Relaxed surfaces of NiGeO3 (R-3)

Miller indices refer to the conventional cell with roughly a = 5.0 Å, c = 13.9 Å. A slab's termination, or an adsorbate's site, needn't be the most stable one. Unless it was free, the lattice is the bulk crystal's, which may come from another functional.

A (01-12) slab with H added as an adsorbate (8 Ge, 1 H, 8 Ni and 24 O atoms), relaxed in r2SCAN with the first 12 atoms held:
41
Lattice="4.924 0 0 0 10.7565 0 0 0 19.9652" pbc="T T F"
O 3.065 5.271 5.755
O 3.063 10.65 5.756
O 4.028 2.69 5.942
O 4.027 8.069 5.941
Ni 4.736 0.787 6.217
Ni 4.737 6.165 6.217
Ge 2.546 3.658 6.359
Ge 2.544 9.035 6.358
O 1.468 2.182 6.782
O 1.467 7.559 6.781
O 0.9 4.603 6.88
O 0.899 9.982 6.878
Ni 2.414 0.585 7.613
Ge 4.918 3.131 7.58
Ni 2.398 5.949 7.596
Ge 4.919 8.528 7.571
O 3.28 3.987 8.049
O 3.287 9.343 8.048
O 4.199 6.765 8.132
O 4.22 1.403 8.153
O 0.692 3.116 9.298
O 0.691 8.455 9.334
O 1.621 0.534 9.448
O 1.624 5.963 9.497
Ge 4.899 6.789 9.802
Ge 4.922 1.411 9.89
Ni 2.467 3.877 9.864
Ni 2.491 9.334 9.896
O 4.098 5.332 10.634
O 4.003 10.698 10.579
O 3.437 2.356 10.701
O 3.468 7.705 10.735
Ge 2.372 0.874 11.126
Ge 2.474 6.188 11.112
Ni 0.205 3.732 11.356
Ni 0.147 9.243 11.384
O 0.882 1.832 11.538
O 0.996 7.265 11.736
O 1.889 4.684 11.826
O 1.882 10.023 11.758
H 0.555 6.758 12.431

A (01-12) slab with H added as an adsorbate (8 Ge, 1 H, 8 Ni and 24 O atoms, net moment 0.1 μB), relaxed in r2SCAN with the first 12 atoms held:
41
Lattice="4.924 0 0 0 10.7565 0 0 0 19.9652" pbc="T T F"
O 3.065 5.271 5.755
O 3.063 10.65 5.756
O 4.028 2.69 5.942
O 4.027 8.069 5.941
Ni 4.736 0.787 6.217
Ni 4.737 6.165 6.217
Ge 2.546 3.658 6.359
Ge 2.544 9.035 6.358
O 1.468 2.182 6.782
O 1.467 7.559 6.781
O 0.9 4.603 6.88
O 0.899 9.982 6.878
Ni 2.435 0.569 7.582
Ge 4.914 3.143 7.57
Ni 2.414 5.977 7.597
Ge 4.918 8.516 7.585
O 3.28 3.975 8.043
O 3.284 9.363 8.046
O 4.219 1.415 8.205
O 4.221 6.785 8.163
O 0.664 3.117 9.314
O 0.681 8.521 9.317
O 1.62 5.944 9.448
O 1.737 0.557 9.467
Ge 0.156 1.352 9.819
Ni 2.416 4.042 9.819
Ge 4.91 6.81 9.903
Ni 2.485 9.318 9.879
O 4.01 0.078 10.62
O 3.982 5.328 10.604
O 3.442 7.759 10.716
Ge 2.372 6.273 11.131
Ge 2.387 0.846 11.235
O 3.265 2.541 11.297
Ni 0.12 3.756 11.376
Ni 0.159 9.151 11.361
O 0.837 1.807 11.507
O 0.882 7.211 11.547
O 1.835 4.635 11.744
H 2.684 3.195 11.791
O 1.884 10.001 11.786

A (01-12) slab with H added as an adsorbate (8 Ge, 1 H, 8 Ni and 24 O atoms, net moment 0.2 μB), relaxed in r2SCAN with the first 12 atoms held:
41
Lattice="4.924 0 0 0 10.7565 0 0 0 19.9652" pbc="T T F"
O 3.065 5.271 5.755
O 3.063 10.65 5.756
O 4.028 2.69 5.942
O 4.027 8.069 5.941
Ni 4.736 0.787 6.217
Ni 4.737 6.165 6.217
Ge 2.546 3.658 6.359
Ge 2.544 9.035 6.358
O 1.468 2.182 6.782
O 1.467 7.559 6.781
O 0.9 4.603 6.88
O 0.899 9.982 6.878
Ni 2.416 0.584 7.606
Ge 4.917 3.133 7.581
Ni 2.407 5.95 7.607
Ge 4.917 8.53 7.556
O 3.286 9.347 8.037
O 4.227 1.388 8.144
O 3.28 3.977 8.066
O 4.215 6.76 8.178
O 0.68 3.098 9.3
O 0.692 8.533 9.287
O 1.647 0.535 9.446
O 1.618 5.938 9.465
Ge 0.014 1.383 9.877
Ni 2.427 3.852 9.885
Ge 0.018 6.908 9.851
Ni 2.497 9.335 9.879
O 4.032 10.678 10.584
O 3.454 2.341 10.713
O 3.405 7.686 10.68
O 4.212 5.37 10.887
Ge 2.403 0.851 11.13
Ge 2.292 6.289 11.138
Ni 0.238 3.62 11.406
Ni 0.183 9.219 11.406
O 0.902 1.779 11.546
O 0.848 7.268 11.575
H 4.6 5.731 11.717
O 1.908 4.678 11.775
O 1.921 10.004 11.761

A (01-12) slab with H added as an adsorbate (8 Ge, 1 H, 8 Ni and 24 O atoms, net moment 1 μB), relaxed in r2SCAN with the first 12 atoms held:
41
Lattice="4.924 0 0 0 10.7565 0 0 0 19.9652" pbc="T T F"
O 3.065 5.271 5.755
O 3.063 10.65 5.756
O 4.028 2.69 5.942
O 4.027 8.069 5.941
Ni 4.736 0.787 6.217
Ni 4.737 6.165 6.217
Ge 2.546 3.658 6.359
Ge 2.544 9.035 6.358
O 1.468 2.182 6.782
O 1.467 7.559 6.781
O 0.9 4.603 6.88
O 0.899 9.982 6.878
Ni 2.398 0.59 7.61
Ge 4.907 3.134 7.567
Ni 2.425 5.946 7.626
Ge 4.92 8.517 7.586
O 3.298 4.01 8.017
O 3.291 9.344 8.038
O 4.198 1.398 8.134
O 4.252 6.756 8.169
O 0.633 3.122 9.286
O 0.711 8.488 9.315
O 1.57 0.55 9.432
O 1.657 5.845 9.549
Ni 2.407 3.856 9.797
Ge 4.866 1.447 9.9
Ge 0.029 6.76 9.906
Ni 2.498 9.359 9.858
O 4.002 10.698 10.592
O 3.362 2.334 10.664
O 4.02 5.328 10.694
O 3.487 7.785 10.688
Ge 2.325 0.881 11.093
Ge 2.458 6.344 11.158
Ni 0.176 9.15 11.227
Ni 0.558 3.873 11.308
O 0.878 1.901 11.535
O 0.924 7.246 11.513
O 1.831 10.033 11.722
O 1.954 5.066 12.407
H 2.697 4.476 12.594

A (01-12) slab (8 Ge, 8 Ni and 24 O atoms), relaxed in r2SCAN with the first 12 atoms held:
40
Lattice="4.924 0 0 0 10.7565 0 0 0 19.9652" pbc="T T F"
O 3.065 5.271 5.755
O 3.063 10.65 5.756
O 4.028 2.69 5.942
O 4.027 8.069 5.941
Ni 4.736 0.787 6.217
Ni 4.737 6.165 6.217
Ge 2.546 3.658 6.359
Ge 2.544 9.035 6.358
O 1.468 2.182 6.782
O 1.467 7.559 6.781
O 0.9 4.603 6.88
O 0.899 9.982 6.878
Ni 2.413 0.584 7.601
Ge 4.918 3.138 7.586
Ni 2.413 5.962 7.601
Ge 4.916 8.516 7.585
O 3.289 3.974 8.037
O 3.286 9.351 8.036
O 4.232 1.392 8.139
O 4.232 6.77 8.138
O 0.682 3.119 9.325
O 0.682 8.498 9.325
O 1.626 0.537 9.427
O 1.626 5.915 9.427
Ge 4.921 1.373 9.88
Ni 2.502 3.928 9.864
Ge 4.921 6.751 9.879
Ni 2.5 9.306 9.863
O 4.015 5.285 10.584
O 4.015 10.664 10.585
O 3.447 2.329 10.683
O 3.446 7.707 10.682
Ge 2.369 0.853 11.106
Ge 2.368 6.232 11.105
Ni 0.179 3.725 11.247
Ni 0.177 9.103 11.248
O 0.887 1.82 11.523
O 0.886 7.199 11.522
O 1.85 4.62 11.711
O 1.851 9.996 11.709
